Relaxed structures from a DFT study of these cases:
- the reaction O-H* + SiMe3Cl → O-SiMe3* + HCl (SiMe3Cl = chlorotrimethylsilane) on amorphous SiO2 with 4.1 OH per nm²
- chlorotrimethylsilane adsorbed on amorphous SiO2 with 4.1 OH per nm²

They can include metastable forms and reference structures, such as a clean host or a free molecule. Learned potentials proposed many of the starting structures, and made any amorphous part.

A slab (C3ClH21O60Si30), relaxed in r2SCAN+rVV10 with the first 34 atoms held:
115
Lattice="12.0481 0 0 -0.1842 12.0409 0 0 0 30" pbc="T T F"
H 6.495 8.504 6
H 1.397 2.37 6.221
H 5.891 4.253 6.189
H 11.44 11.547 6.235
O 0.269 11.591 6.618
O 0.771 2.226 6.933
O 8.161 3.645 7.092
H 10.633 4.226 7.212
Si 6.606 3.958 7.436
Si 6.571 8.685 7.449
Si 0.771 0.764 7.654
O 7.192 10.182 7.744
H 2.94 4.14 7.884
Si 9.444 3.98 8.027
O 5.941 2.668 8.148
O 7.549 7.546 8.092
O 5.076 8.57 8.086
O 2.237 0.405 8.21
O 6.488 5.182 8.481
O 9.145 0.083 8.704
O 11.695 0.874 8.784
O 9.067 5.368 8.81
O 3.884 10.753 8.875
O 9.703 2.679 8.951
Si 7.654 6.183 8.968
Si 7.948 10.878 9.001
Si 3.326 0.06 9.346
Si 10.2 1.178 9.301
Si 4.285 9.267 9.312
O 8.806 9.659 9.647
O 2.968 8.441 9.835
O 6.863 11.426 10.101
O 5.329 9.28 10.562
O 2.308 11.819 10.685
Si 3.009 4.288 9.331
O 2.98 5.882 9.484
O 4.47 1.166 9.661
Si 5.366 2.516 9.671
O 4.383 3.75 9.988
O 1.803 3.558 10.134
O 7.316 6.416 10.535
Si 2.835 7.027 10.581
O 6.526 2.622 10.816
O 10.355 1.091 10.902
Si 9.198 9.467 11.213
O 1.385 6.835 11.288
O 10.688 9.983 11.488
O 11.729 3.274 11.552
O 4.121 7.032 11.584
Si 1.296 3.308 11.655
O 8.998 7.953 11.711
Si 7.111 11.486 11.705
O 9.049 3.177 11.769
Si 10.456 2.356 11.918
Si 4.957 8.402 11.91
O 7.973 0.857 12.031
Si 7.619 2.429 12.006
Si 7.652 7.079 11.965
Si 2.007 0.284 12.14
O 8.178 10.352 12.101
O 1.953 1.919 12.217
O 0.331 11.785 12.37
O 6.402 7.991 12.49
O 1.695 4.598 12.588
Si 1.161 6.134 12.74
O 5.87 11.326 12.73
Si 11.427 10.567 12.801
O 3.97 9.264 12.85
O 7.934 6.044 13.169
O 0.246 9.313 13.344
O 2.762 11.63 13.271
O 10.726 1.823 13.411
O 11.705 6.142 13.36
O 7.161 2.749 13.525
O 1.961 7.161 13.731
H 4.272 3.217 13.905
O 10.349 11.203 13.852
H 3.899 4.945 14.036
Si 3.37 10.283 13.956
Si 1.173 8.458 14.367
Si 5.959 11.277 14.382
Si 10.328 0.671 14.477
C 4.287 4.08 14.574
H 8.023 10.418 14.56
Si 8.237 6.456 14.726
O 9.69 7.206 14.747
O 8.771 0.925 14.825
H 5.331 4.283 14.829
Si 11.183 6.623 14.847
Si 7.417 1.84 14.876
O 2.289 9.497 14.883
O 7.124 10.251 14.868
O 4.57 10.692 14.939
O 6.244 0.73 14.954
H 7.008 8.311 15.148
O 7.09 7.371 15.37
O 0.143 7.777 15.421
Cl 1.353 3.226 15.526
O 8.375 5.103 15.622
O 11.254 0.755 15.791
H 11.889 1.471 15.892
H 11.841 4.74 15.913
H 9.29 4.955 15.925
O 11.095 5.358 15.865
H 7.607 3.694 16.055
Si 3.346 3.76 16.135
O 7.315 2.766 16.174
H 3.938 1.397 16.469
H 2.685 6.098 16.549
C 3.952 2.298 17.086
C 3.134 5.3 17.144
H 4.989 2.464 17.391
H 4.112 5.653 17.482
H 3.347 2.12 17.977
H 2.511 5.132 18.024
